Relaxed point defects in ScCrTeO6 (P-31c)

Each is one defect in a periodic cell, named by the atoms that it adds and removes. Nearby atoms may have rearranged, and its site needn't be the most stable one. Unless it was free, the lattice is the bulk crystal's, which may come from another functional.

One O vacancy (Cr8O47Sc8Te8), relaxed in HSE06:
71
Lattice="5.0382 -8.7257 0 0 -17.4513 0 0.0001 -8.7257 -9.117" pbc="T T T"
Sc 5.014 -17.461 -9.112
O 4.27 -30.519 -7.872
O 4.206 -27.732 -7.904
O 1.758 -26.142 -7.9
O 4.127 -24.691 -7.871
O 1.655 -23.371 -7.861
O 4.282 -21.814 -7.903
O 1.611 -20.302 -7.868
O 4.197 -19.008 -7.876
O 4.127 -15.954 -7.859
O 1.691 -14.646 -7.854
O 1.593 -11.605 -7.923
O 1.786 -17.418 -7.849
Cr 2.54 -27.647 -6.89
Te 5.032 -20.41 -6.876
Cr 5.036 -32.001 -6.812
Te 2.516 -24.733 -6.837
Te 0.001 -20.368 -6.844
Cr 2.525 -18.918 -6.811
Te 2.535 -16.006 -6.799
Cr 0.003 -14.57 -6.83
O 3.264 -26.163 -5.799
O 3.367 -23.378 -5.788
O 0.752 -21.777 -5.781
O 3.462 -20.316 -5.789
O 0.842 -19.002 -5.78
O 3.309 -17.425 -5.75
O 0.924 -15.957 -5.766
O 0.759 -13.063 -5.802
O 3.427 -11.575 -5.81
O 0.884 -10.331 -5.825
O 0.906 -7.261 -5.773
O 3.387 -14.674 -5.71
Sc 0.112 -8.915 -4.684
Sc 5.032 -26.18 -4.549
Sc 2.497 -21.838 -4.535
Sc 2.522 -13.04 -4.548
O 4.217 -13.039 -3.355
O 4.118 -27.656 -3.319
O 4.195 -24.62 -3.326
O 1.646 -23.301 -3.35
O 4.283 -21.829 -3.335
O 1.675 -20.234 -3.338
O 4.134 -18.916 -3.329
O 1.788 -17.427 -3.308
O 1.615 -14.579 -3.293
O 1.654 -11.508 -3.331
O 1.736 -8.759 -3.33
Te 4.928 -14.625 -2.381
Te 5.018 -23.245 -2.288
Cr 5.029 -20.339 -2.271
Te 2.516 -18.876 -2.285
Cr 5.031 -11.65 -2.288
Te 2.52 -10.166 -2.266
Cr 2.493 -7.247 -2.282
Cr 2.473 -15.94 -2.169
O 3.317 -17.445 -1.26
O 0.701 -4.481 -1.306
O 3.425 -23.312 -1.232
O 3.35 -20.248 -1.24
O 0.921 -18.937 -1.23
O 0.818 -15.884 -1.209
O 0.723 -13.108 -1.227
O 3.363 -11.527 -1.225
O 0.918 -10.228 -1.22
O 3.267 -8.749 -1.225
O 0.862 -7.206 -1.211
O 3.343 -14.554 -1.128
Sc 2.501 -13.092 -0.011
Sc 0.052 -8.69 -0.005
Sc 2.463 -4.397 -0.044
